Relaxed structures: Ca2Sc3Se6

In Ca2Sc3Se6, a fraction x of the Sc atoms was replaced by Al. Every composition used one cell of 11 atoms with 3 of these sites, and the atoms and the lattice relaxed.

Ca2Sc3Se6 (C2/m), relaxed in SG4 (VASP):
{"group": "C2/m", "cell": {"a": 6.684, "b": 11.58, "c": 7.033, "beta": 108.53}, "sites": [["Ca", "4g", 0, 0.1662, 0], ["Sc", "2c", 0, 0, 0.5], ["Sc", "4h", 0, 0.3319, 0.5], ["Se", "4i", 0.2393, 0.5, 0.7296], ["Se", "8j", 0.2461, 0.1645, 0.7312]]}

Ca2Sc3Se6 (C2/m), relaxed in LDA (CP2K):
{"group": "C2/m", "cell": {"a": 6.63, "b": 11.485, "c": 6.936, "beta": 108.62}, "sites": [["Ca", "4g", 0, 0.1664, 0], ["Sc", "2c", 0, 0, 0.5], ["Sc", "4h", 0, 0.3322, 0.5], ["Se", "4i", 0.2396, 0.5, 0.7311], ["Se", "8j", 0.2463, 0.1645, 0.7321]]}

Ca2Sc2AlSe6 (C2/m), relaxed in PBEsol (our DFT code):
{"group": "C2/m", "cell": {"a": 6.718, "b": 11.616, "c": 6.97, "beta": 109.09}, "sites": [["Al", "2c", 0, 0, 0.5], ["Ca", "4g", 0, 0.1693, 0], ["Sc", "4h", 0, 0.331, 0.5], ["Se", "4i", 0.2448, 0, 0.2842], ["Se", "8j", 0.2401, 0.161, 0.7251]]}

Ca2Sc2AlSe6 (C2/m), relaxed in SG4 (VASP):
{"group": "C2/m", "cell": {"a": 6.704, "b": 11.597, "c": 6.977, "beta": 109.17}, "sites": [["Al", "2c", 0, 0, 0.5], ["Ca", "4g", 0, 0.1694, 0], ["Sc", "4h", 0, 0.3301, 0.5], ["Se", "4i", 0.2447, 0, 0.2849], ["Se", "8j", 0.2409, 0.1597, 0.7256]]}

Ca2Sc2AlSe6 (C2/m), relaxed in r2SCAN+D3(BJ)-ATM (our DFT code):
{"group": "C2/m", "cell": {"a": 6.765, "b": 11.672, "c": 6.997, "beta": 109.12}, "sites": [["Al", "2c", 0, 0, 0.5], ["Ca", "4g", 0, 0.1695, 0], ["Sc", "4h", 0, 0.3316, 0.5], ["Se", "4i", 0.2431, 0, 0.2844], ["Se", "8j", 0.2393, 0.1609, 0.7251]]}

Ca2Sc2AlSe6 (C2/m), relaxed in HSE06 (our DFT code):
{"group": "C2/m", "cell": {"a": 6.802, "b": 11.757, "c": 7.039, "beta": 109.04}, "sites": [["Al", "2c", 0, 0, 0.5], ["Ca", "4g", 0, 0.1685, 0], ["Sc", "4h", 0, 0.3318, 0.5], ["Se", "4i", 0.245, 0, 0.2871], ["Se", "8j", 0.2377, 0.1628, 0.7223]]}

Ca2Sc2AlSe6 (C2/m), relaxed in LDA (CP2K):
{"group": "C2/m", "cell": {"a": 6.656, "b": 11.531, "c": 6.887, "beta": 109.14}, "sites": [["Al", "2c", 0, 0, 0.5], ["Ca", "4g", 0, 0.1691, 0], ["Sc", "4h", 0, 0.3305, 0.5], ["Se", "4i", 0.2459, 0, 0.2829], ["Se", "8j", 0.2418, 0.1607, 0.727]]}

Ca2ScAl2Se6 (C2), relaxed in PBEsol (our DFT code):
{"group": "C2", "cell": {"a": 6.674, "b": 11.588, "c": 6.954, "beta": 109.07}, "sites": [["Al", "2b", 0, 0.3276, 0.5], ["Al", "2b", 0, 0.9977, 0.5], ["Ca", "2a", 0, 0.1659, 0], ["Ca", "2a", 0, 0.8322, 0], ["Sc", "2b", 0, 0.6705, 0.5], ["Se", "4c", 0.233, 0.1675, 0.7174], ["Se", "4c", 0.2462, 0.497, 0.7095], ["Se", "4c", 0.2463, 0.8385, 0.7211]]}

Ca2Al3Se6 (C2/m), relaxed in PBEsol (our DFT code):
{"group": "C2/m", "cell": {"a": 6.533, "b": 11.344, "c": 7.077, "beta": 108.25}, "sites": [["Al", "2c", 0, 0, 0.5], ["Al", "4h", 0, 0.3275, 0.5], ["Ca", "4g", 0, 0.1651, 0], ["Se", "4i", 0.2395, 0.5, 0.7065], ["Se", "8j", 0.2391, 0.1669, 0.7149]]}

Ca2Al3Se6 (C2/m), relaxed in SG4 (VASP):
{"group": "C2/m", "cell": {"a": 6.512, "b": 11.315, "c": 7.082, "beta": 108.22}, "sites": [["Al", "2c", 0, 0, 0.5], ["Al", "4h", 0, 0.3271, 0.5], ["Ca", "4g", 0, 0.1649, 0], ["Se", "4i", 0.2383, 0.5, 0.7057], ["Se", "8j", 0.2396, 0.1664, 0.7142]]}

Ca2Al3Se6 (C2/m), relaxed in r2SCAN+D3(BJ)-ATM (our DFT code):
{"group": "C2/m", "cell": {"a": 6.55, "b": 11.369, "c": 7.085, "beta": 108.25}, "sites": [["Al", "2c", 0, 0, 0.5], ["Al", "4h", 0, 0.3279, 0.5], ["Ca", "4g", 0, 0.1652, 0], ["Se", "4i", 0.2398, 0.5, 0.7066], ["Se", "8j", 0.2386, 0.167, 0.7143]]}

Ca2Al3Se6 (C2/m), relaxed in HSE06 (our DFT code):
{"group": "C2/m", "cell": {"a": 6.588, "b": 11.418, "c": 7.124, "beta": 108.25}, "sites": [["Al", "2c", 0, 0, 0.5], ["Al", "4h", 0, 0.3275, 0.5], ["Ca", "4g", 0, 0.1654, 0], ["Se", "4i", 0.241, 0.5, 0.7035], ["Se", "8j", 0.237, 0.1674, 0.7117]]}

Ca2Al3Se6 (C2/m), relaxed in LDA (CP2K):
{"group": "C2/m", "cell": {"a": 6.489, "b": 11.269, "c": 7.018, "beta": 108.3}, "sites": [["Al", "2c", 0, 0, 0.5], ["Al", "4h", 0, 0.327, 0.5], ["Ca", "4g", 0, 0.165, 0], ["Se", "4i", 0.2399, 0.5, 0.7075], ["Se", "8j", 0.2398, 0.1668, 0.7165]]}
